Relaxed structures from a DFT study of the C vacancy at the C core of the Lomer edge dislocation in SiC (F-43m)

They can include metastable forms and reference structures, such as a clean host or a free molecule. Learned potentials proposed many of the starting structures, and made any amorphous part.

The defect in the dipole's cell (C279Si280), relaxed in r2SCAN:
559
Lattice="15.3561 -15.482 -1.5404 15.3562 15.482 1.5401 0 0 12.3218" pbc="T T T"
Si 15.314 -13.806 -0.002
C 16.97 -12.714 -0.001
C 13.914 -12.642 -0.001
Si 15.746 -9.392 0
Si 18.831 -9.438 0
Si 12.732 -9.315 0
Si 9.72 -9.204 0
C 20.437 -8.351 0
C 14.273 -8.262 0
C 17.315 -8.302 0
C 8.176 -8.194 0.001
C 11.263 -8.205 0
Si 6.638 -5.162 0.002
Si 9.717 -5.164 0.001
Si 12.73 -5.076 0
Si 15.731 -4.992 0
Si 18.824 -4.95 0
Si 21.973 -4.881 0
Si 25.131 -4.881 0.001
C 8.178 -4.18 0.001
C 5.17 -4.056 0.003
C 11.191 -4.065 0
C 14.161 -3.912 0
C 17.216 -3.865 0
C 20.344 -3.794 0
C 26.757 -3.791 0.002
C 23.552 -3.694 0
Si 7.034 -1.041 0.002
Si 9.333 -1.049 0.001
Si 4.184 -0.662 -0.004
Si 12.194 -0.689 0
Si 1.128 -0.565 -0.003
Si 15.249 -0.595 0
Si 18.358 -0.525 0.001
Si 28.735 -0.503 -0.003
Si 21.555 -0.37 0.001
Si 25.542 -0.362 0
C 15.067 -14.889 1.538
Si 14.071 -11.555 1.54
Si 17.124 -11.623 1.54
C 18.763 -10.555 1.54
C 15.663 -10.483 1.54
C 12.672 -10.368 1.54
Si 8.174 -7.182 1.541
Si 11.264 -7.186 1.54
Si 14.284 -7.195 1.54
Si 17.327 -7.192 1.54
Si 20.441 -7.203 1.54
Si 23.554 -7.207 1.54
C 6.626 -6.177 1.542
C 9.724 -6.178 1.541
C 12.772 -6.121 1.54
C 15.787 -6.084 1.54
C 18.871 -6.076 1.54
C 21.997 -6.037 1.54
Si 8.179 -3.18 1.543
Si 5.241 -3.014 1.544
Si 11.119 -3.025 1.541
Si 14.038 -2.829 1.541
Si 17.098 -2.765 1.541
Si 20.262 -2.671 1.541
Si 26.845 -2.666 1.543
Si 23.554 -2.54 1.541
C 6.766 -2.051 1.544
C 9.598 -2.058 1.542
C 12.441 -1.769 1.541
C 3.941 -1.733 1.534
C 15.463 -1.68 1.541
C 18.562 -1.62 1.541
C 28.532 -1.595 1.538
C 21.778 -1.485 1.541
C 25.326 -1.481 1.542
Si 6.242 1.443 1.538
Si 10.139 1.427 1.538
Si 3.051 1.611 1.538
Si 13.325 1.583 1.537
Si 16.418 1.647 1.538
Si 19.441 1.748 1.539
Si 27.647 1.769 1.538
Si 22.254 2.083 1.54
Si 24.831 2.089 1.54
C 8.188 2.41 1.539
C 11.594 2.644 1.536
C 4.785 2.662 1.539
C 14.761 2.738 1.534
C 17.818 2.813 1.536
C 20.699 3.042 1.539
C 26.382 3.056 1.539
C 23.539 3.324 1.541
Si 6.628 5.948 1.54
Si 9.76 5.945 1.54
Si 12.91 6.036 1.543
Si 15.983 6.077 1.54
Si 18.983 6.162 1.544
Si 21.991 6.276 1.541
C 8.195 7.111 1.54
C 11.308 7.128 1.541
C 14.427 7.183 1.547
C 17.443 7.224 1.547
C 20.449 7.276 1.542
Si 18.988 10.413 1.544
Si 12.919 10.533 1.544
C 14.52 11.629 1.549
C 17.566 11.588 1.547
Si 16.002 10.506 1.58
Si 15.314 -13.806 3.081
C 16.97 -12.715 3.08
C 13.914 -12.642 3.08
Si 15.746 -9.392 3.081
Si 18.832 -9.438 3.08
Si 12.731 -9.314 3.081
Si 9.716 -9.202 3.082
C 20.439 -8.351 3.08
C 14.273 -8.262 3.081
C 17.315 -8.302 3.08
C 8.17 -8.193 3.082
C 11.26 -8.205 3.081
Si 6.628 -5.164 3.084
Si 9.713 -5.166 3.082
Si 12.729 -5.076 3.081
Si 15.731 -4.992 3.081
Si 18.826 -4.951 3.081
Si 21.98 -4.881 3.08
Si 25.146 -4.882 3.082
C 8.173 -4.184 3.083
C 5.16 -4.062 3.089
C 11.188 -4.066 3.081
C 14.161 -3.913 3.081
C 17.217 -3.865 3.081
C 20.348 -3.795 3.081
C 26.774 -3.797 3.087
C 23.56 -3.697 3.082
Si 7.037 -1.038 3.081
Si 9.335 -1.046 3.08
Si 4.19 -0.653 3.076
Si 12.195 -0.687 3.08
Si 1.129 -0.559 3.077
Si 15.249 -0.593 3.08
Si 18.358 -0.524 3.08
Si 28.732 -0.495 3.077
Si 21.555 -0.369 3.081
Si 25.541 -0.361 3.08
C 5.906 0.387 3.079
C 10.476 0.369 3.079
C 2.804 0.531 3.079
C 13.575 0.503 3.079
C 16.665 0.564 3.08
C 19.764 0.664 3.08
C 27.324 0.687 3.078
C 22.726 1.067 3.08
C 24.363 1.07 3.08
Si 8.191 3.578 3.08
Si 11.466 3.747 3.075
Si 4.911 3.767 3.08
Si 14.605 3.826 3.072
Si 17.66 3.897 3.074
Si 20.605 4.093 3.079
Si 26.472 4.107 3.08
Si 23.536 4.29 3.082
C 6.602 4.787 3.08
C 9.784 4.78 3.08
C 12.969 4.897 3.071
C 16.068 4.956 3.062
C 19.048 5.095 3.077
C 22.003 5.271 3.083
C 25.065 5.274 3.081
Si 11.31 8.276 3.083
Si 14.416 8.284 3.107
Si 17.433 8.285 3.103
Si 20.442 8.297 3.083
C 9.756 9.445 3.082
C 12.879 9.406 3.088
C 18.938 9.368 3.087
Si 14.642 12.747 3.077
Si 17.703 12.699 3.069
C 16.271 13.836 3.076
C 15.948 9.42 3.193
C 15.067 -14.889 4.623
Si 14.07 -11.555 4.621
Si 17.124 -11.623 4.621
C 18.763 -10.555 4.621
C 15.663 -10.483 4.621
C 12.672 -10.368 4.621
Si 8.153 -7.182 4.621
Si 11.258 -7.186 4.621
Si 14.282 -7.195 4.621
Si 17.328 -7.191 4.621
Si 20.447 -7.203 4.62
C 6.584 -6.182 4.621
C 9.712 -6.18 4.621
C 12.768 -6.121 4.621
C 15.787 -6.084 4.621
C 18.875 -6.076 4.621
C 22.01 -6.037 4.62
Si 8.18 -3.178 4.621
Si 5.246 -3.009 4.621
Si 11.119 -3.024 4.621
Si 14.038 -2.828 4.621
Si 17.098 -2.764 4.621
Si 20.263 -2.671 4.621
Si 26.843 -2.662 4.62
Si 23.555 -2.539 4.62
C 9.599 -2.055 4.621
C 6.77 -2.047 4.621
C 12.442 -1.767 4.621
C 3.952 -1.72 4.621
C 15.464 -1.679 4.621
C 18.562 -1.619 4.621
C 28.521 -1.577 4.621
C 21.778 -1.484 4.621
C 25.324 -1.479 4.62
Si 6.243 1.444 4.621
Si 10.139 1.427 4.62
Si 3.051 1.611 4.621
Si 13.325 1.584 4.62
Si 16.418 1.648 4.62
Si 19.44 1.748 4.62
Si 27.646 1.769 4.621
Si 22.254 2.082 4.621
Si 24.831 2.089 4.621
C 8.188 2.409 4.62
C 11.593 2.644 4.619
C 4.785 2.662 4.621
C 14.761 2.74 4.618
C 17.816 2.815 4.619
C 20.699 3.041 4.62
C 26.382 3.056 4.621
C 23.539 3.323 4.621
Si 6.63 5.948 4.621
Si 9.762 5.942 4.622
Si 12.899 6.004 4.612
Si 15.979 6.03 4.595
Si 18.983 6.145 4.62
Si 21.984 6.278 4.624
C 8.2 7.11 4.62
C 11.318 7.119 4.619
C 14.413 7.103 4.588
C 17.437 7.171 4.599
C 20.434 7.275 4.623
Si 18.964 10.416 4.628
Si 12.954 10.531 4.628
C 14.509 11.675 4.627
C 17.605 11.656 4.614
Si 16.04 10.641 4.76
Si 15.314 -13.806 6.163
C 16.97 -12.714 6.162
C 13.914 -12.642 6.162
Si 15.746 -9.392 6.161
Si 18.832 -9.438 6.161
Si 12.731 -9.314 6.161
Si 9.716 -9.202 6.16
C 20.439 -8.351 6.161
C 14.273 -8.262 6.161
C 17.315 -8.302 6.161
C 8.17 -8.193 6.161
C 11.26 -8.205 6.161
Si 6.629 -5.164 6.159
Si 9.714 -5.165 6.16
Si 12.729 -5.075 6.161
Si 15.731 -4.991 6.161
Si 18.826 -4.95 6.161
Si 21.98 -4.881 6.16
Si 25.147 -4.882 6.159
C 8.173 -4.183 6.159
C 5.16 -4.062 6.154
C 11.189 -4.066 6.16
C 14.161 -3.912 6.161
C 17.217 -3.865 6.161
C 20.348 -3.795 6.16
C 26.774 -3.797 6.154
C 23.56 -3.696 6.159
Si 7.037 -1.038 6.161
Si 9.335 -1.046 6.161
Si 4.19 -0.653 6.166
Si 12.195 -0.687 6.161
Si 1.13 -0.559 6.164
Si 15.249 -0.593 6.161
Si 18.357 -0.524 6.161
Si 28.732 -0.495 6.164
Si 21.555 -0.369 6.161
Si 25.541 -0.361 6.161
C 5.906 0.387 6.163
C 10.476 0.369 6.161
C 2.804 0.531 6.163
C 13.574 0.504 6.161
C 16.665 0.565 6.161
C 19.764 0.664 6.161
C 27.324 0.687 6.163
C 22.726 1.066 6.161
C 24.363 1.07 6.161
Si 8.191 3.578 6.161
Si 11.466 3.746 6.161
Si 4.911 3.767 6.161
Si 14.605 3.828 6.161
Si 17.656 3.898 6.162
Si 20.604 4.092 6.162
Si 26.472 4.107 6.161
Si 23.535 4.289 6.161
C 6.602 4.786 6.161
C 9.784 4.778 6.161
C 12.968 4.898 6.161
C 16.065 4.967 6.161
C 19.048 5.093 6.162
C 22.002 5.269 6.161
C 25.064 5.274 6.161
Si 14.568 8.121 6.161
Si 17.236 8.178 6.161
Si 8.217 8.272 6.161
Si 11.367 8.262 6.161
Si 20.373 8.295 6.162
C 18.795 9.348 6.162
C 9.793 9.441 6.161
C 13.008 9.386 6.161
Si 17.723 12.723 6.161
Si 14.625 12.774 6.161
C 16.272 13.841 6.161
Si 16.041 10.64 7.562
C 15.068 -14.892 7.704
Si 14.07 -11.554 7.701
Si 17.124 -11.622 7.701
C 18.763 -10.555 7.701
C 15.663 -10.482 7.701
C 12.672 -10.367 7.701
Si 8.174 -7.182 7.701
Si 11.264 -7.186 7.701
Si 14.284 -7.195 7.701
Si 17.327 -7.191 7.701
Si 20.441 -7.202 7.701
Si 23.555 -7.207 7.7
C 6.626 -6.176 7.7
C 9.724 -6.178 7.701
C 12.772 -6.12 7.701
C 15.787 -6.084 7.701
C 18.871 -6.076 7.701
C 21.997 -6.036 7.701
Si 8.179 -3.179 7.699
Si 5.241 -3.014 7.698
Si 11.119 -3.024 7.701
Si 14.038 -2.828 7.701
Si 17.097 -2.764 7.701
Si 20.262 -2.671 7.701
Si 26.845 -2.666 7.698
Si 23.554 -2.54 7.7
C 6.766 -2.051 7.698
C 9.598 -2.056 7.7
C 12.441 -1.767 7.701
C 3.941 -1.733 7.708
C 15.463 -1.679 7.701
C 18.562 -1.619 7.701
C 28.532 -1.595 7.703
C 21.777 -1.485 7.701
C 25.326 -1.481 7.699
Si 6.242 1.443 7.703
Si 10.139 1.427 7.702
Si 3.051 1.611 7.704
Si 13.325 1.584 7.703
Si 16.418 1.648 7.703
Si 19.44 1.748 7.702
Si 27.647 1.769 7.703
Si 22.254 2.082 7.702
Si 24.831 2.088 7.701
C 8.188 2.409 7.702
C 11.593 2.643 7.703
C 4.785 2.662 7.702
C 14.761 2.74 7.704
C 17.816 2.814 7.704
C 20.699 3.041 7.703
C 26.382 3.056 7.702
C 23.539 3.323 7.701
Si 6.63 5.948 7.701
Si 9.763 5.943 7.7
Si 12.899 6.004 7.71
Si 15.979 6.03 7.728
Si 18.983 6.145 7.703
Si 21.984 6.278 7.699
C 8.201 7.11 7.701
C 11.318 7.119 7.702
C 14.413 7.103 7.734
C 17.437 7.171 7.723
C 20.434 7.274 7.701
Si 18.964 10.416 7.696
Si 12.954 10.531 7.693
C 14.509 11.675 7.696
C 17.605 11.656 7.709
C 15.948 9.42 9.13
Si 15.314 -13.806 9.241
C 16.97 -12.714 9.241
C 13.914 -12.641 9.241
Si 15.746 -9.391 9.241
Si 18.831 -9.438 9.241
Si 12.732 -9.314 9.241
Si 9.72 -9.203 9.241
C 20.437 -8.351 9.241
C 14.273 -8.262 9.241
C 17.315 -8.302 9.241
C 8.176 -8.193 9.241
C 11.263 -8.205 9.241
Si 6.638 -5.162 9.241
Si 9.717 -5.164 9.241
Si 12.73 -5.075 9.241
Si 15.731 -4.992 9.241
Si 18.824 -4.95 9.241
Si 21.973 -4.881 9.241
Si 25.131 -4.881 9.24
C 8.179 -4.18 9.241
C 5.17 -4.056 9.24
C 11.191 -4.065 9.241
C 14.161 -3.912 9.241
C 17.216 -3.865 9.241
C 20.344 -3.794 9.241
C 26.757 -3.791 9.239
C 23.552 -3.694 9.241
Si 7.034 -1.041 9.24
Si 9.333 -1.047 9.241
Si 4.184 -0.661 9.246
Si 12.194 -0.687 9.242
Si 1.128 -0.565 9.245
Si 15.249 -0.593 9.242
Si 18.357 -0.524 9.242
Si 28.735 -0.504 9.244
Si 21.555 -0.37 9.242
Si 25.542 -0.363 9.241
C 5.904 0.384 9.244
C 10.474 0.368 9.242
C 2.802 0.528 9.244
C 13.574 0.503 9.243
C 16.665 0.564 9.243
C 19.764 0.664 9.243
C 27.327 0.682 9.243
C 22.726 1.066 9.242
C 24.363 1.069 9.241
Si 8.191 3.579 9.242
Si 11.466 3.747 9.247
Si 4.912 3.768 9.242
Si 17.66 3.897 9.249
Si 20.605 4.093 9.244
Si 26.472 4.108 9.241
Si 23.536 4.29 9.241
C 6.602 4.787 9.241
C 9.784 4.78 9.242
C 19.049 5.095 9.246
C 22.003 5.271 9.24
C 25.065 5.274 9.241
Si 11.31 8.276 9.238
Si 14.416 8.285 9.215
Si 17.434 8.285 9.22
Si 20.442 8.298 9.24
C 9.756 9.445 9.24
C 12.879 9.406 9.234
C 18.938 9.368 9.236
Si 14.643 12.747 9.245
C 16.271 13.836 9.247
Si 14.605 3.825 9.25
C 12.969 4.897 9.251
C 16.068 4.956 9.261
Si 17.703 12.699 9.254
Si 16.003 10.506 10.742
C 15.068 -14.892 10.779
Si 14.071 -11.555 10.781
Si 17.124 -11.622 10.781
C 18.763 -10.555 10.781
C 15.663 -10.482 10.781
C 12.672 -10.368 10.781
Si 8.177 -7.182 10.782
Si 11.265 -7.186 10.782
Si 14.284 -7.195 10.781
Si 17.326 -7.191 10.781
Si 20.44 -7.203 10.781
Si 23.551 -7.207 10.781
C 6.63 -6.175 10.782
C 9.726 -6.178 10.782
C 12.773 -6.12 10.782
C 15.787 -6.084 10.782
C 18.87 -6.076 10.781
C 21.995 -6.036 10.781
Si 8.18 -3.178 10.782
Si 5.244 -3.014 10.782
Si 11.119 -3.024 10.782
Si 14.038 -2.829 10.782
Si 17.097 -2.765 10.782
Si 20.261 -2.671 10.782
Si 26.839 -2.665 10.781
Si 23.551 -2.539 10.781
C 9.598 -2.056 10.782
C 6.766 -2.049 10.782
C 12.441 -1.768 10.782
C 3.928 -1.75 10.782
C 15.463 -1.68 10.782
C 18.562 -1.619 10.782
C 28.534 -1.607 10.781
C 21.777 -1.485 10.782
C 25.323 -1.48 10.781
Si 6.243 1.443 10.782
Si 10.139 1.427 10.784
Si 3.051 1.611 10.782
Si 13.325 1.583 10.785
Si 16.418 1.647 10.785
Si 19.441 1.747 10.784
Si 27.647 1.768 10.781
Si 22.254 2.083 10.783
Si 24.832 2.088 10.781
C 8.189 2.41 10.782
C 11.593 2.643 10.786
C 4.785 2.663 10.782
C 14.761 2.738 10.788
C 17.818 2.813 10.787
C 20.699 3.042 10.784
C 26.383 3.055 10.781
C 23.54 3.323 10.781
Si 6.628 5.949 10.781
Si 9.76 5.945 10.781
Si 12.911 6.036 10.779
Si 15.984 6.077 10.782
Si 18.983 6.162 10.779
Si 21.991 6.276 10.781
C 8.195 7.112 10.781
C 11.308 7.128 10.78
C 14.427 7.183 10.775
C 17.444 7.224 10.776
C 20.449 7.276 10.781
Si 18.988 10.413 10.779
Si 12.919 10.533 10.777
C 14.52 11.629 10.773
C 17.566 11.588 10.775
C 5.904 0.384 12.32
C 10.474 0.366 12.322
C 2.802 0.528 12.32
C 13.573 0.499 12.322
C 16.665 0.561 12.322
C 19.766 0.662 12.322
C 27.327 0.682 12.32
C 22.727 1.066 12.322
C 24.364 1.069 12.322
Si 8.192 3.579 12.322
Si 4.912 3.768 12.321
Si 11.471 3.756 12.322
Si 14.609 3.839 12.322
Si 17.656 3.908 12.322
Si 20.603 4.098 12.322
Si 26.473 4.107 12.321
Si 23.537 4.289 12.322
C 6.602 4.787 12.322
C 9.785 4.783 12.322
C 12.978 4.919 12.322
C 16.066 4.985 12.322
C 19.045 5.107 12.322
C 22.005 5.27 12.322
C 25.066 5.274 12.321
Si 11.305 8.278 12.322
Si 14.412 8.29 12.322
Si 17.438 8.288 12.322
Si 20.448 8.297 12.322
C 9.751 9.446 12.322
C 12.871 9.409 12.322
C 15.944 9.41 12.322
C 18.945 9.369 12.322
Si 14.642 12.728 12.322
Si 17.688 12.668 12.322
C 16.268 13.823 12.322
